Relaxed structures: SiH on MgAl2S4

In the stack, the two sheets are strained by up to about 3% to share a cell.

The stack (Al14H14Mg7S28Si14), relaxed in r2SCAN+rVV10:
77
Lattice="9.9698 0 0 4.9849 8.6341 0 0 0 29.447" pbc="T T F"
S 0 0 7.047
S 6.408 1.233 7.05
S 2.849 2.469 7.049
S 9.256 3.701 7.049
S 5.699 4.933 7.05
S 12.106 6.165 7.049
S 8.547 7.402 7.049
Al 4.273 0.823 7.966
Al 10.681 2.056 7.969
Al 7.121 3.289 7.965
Al 3.561 4.522 7.966
Al 9.97 5.756 7.965
Al 6.41 6.99 7.969
Al 12.818 8.222 7.969
S 4.272 0.822 10.127
S 10.681 2.061 10.131
S 7.123 3.289 10.127
S 3.56 4.524 10.127
S 9.97 5.756 10.127
S 6.414 6.988 10.131
S 12.813 8.219 10.131
Mg 9.967 0.001 11.491
Mg 6.4 1.24 11.495
Mg 2.857 2.472 11.495
Mg 9.252 3.706 11.498
Mg 5.696 4.923 11.494
Mg 12.104 6.16 11.5
Mg 8.554 7.402 11.498
S 2.138 0.415 12.863
S 8.541 1.642 12.862
S 4.986 2.878 12.868
S 11.395 4.109 12.86
S 7.831 5.345 12.862
S 4.277 6.575 12.863
S 10.682 7.815 12.862
Al 2.135 0.412 15.026
Al 8.544 1.639 15.024
Al 4.987 2.879 15.03
Al 11.396 4.111 15.021
Al 7.831 5.344 15.024
Al 4.277 6.58 15.025
Al 10.678 7.815 15.024
S 6.406 1.232 15.949
S 2.852 2.472 15.942
S 9.26 3.696 15.928
S 5.699 4.933 15.948
S 12.103 6.171 15.928
S 8.543 7.398 15.939
S 0.002 0 15.955
H 8.144 0.579 18.712
H 1.726 1.811 18.717
H 5.293 3.047 18.712
H 8.851 4.29 18.724
H 12.421 5.507 18.725
H 6.009 6.751 18.71
H 9.575 7.985 18.719
Si 8.143 0.579 20.205
Si 1.73 1.814 20.209
Si 5.295 3.047 20.205
Si 8.853 4.285 20.214
Si 12.419 5.511 20.215
Si 6.007 6.75 20.203
Si 9.571 7.984 20.211
Si 0.308 0.169 20.977
Si 3.869 1.405 20.974
Si 7.431 2.636 20.973
Si 10.99 3.869 20.979
Si 4.587 5.103 20.977
Si 8.143 6.341 20.978
Si 11.706 7.568 20.978
H 0.309 0.168 22.469
H 3.87 1.405 22.466
H 7.429 2.635 22.466
H 10.991 3.868 22.471
H 4.588 5.104 22.469
H 8.141 6.341 22.47
H 11.707 7.572 22.47
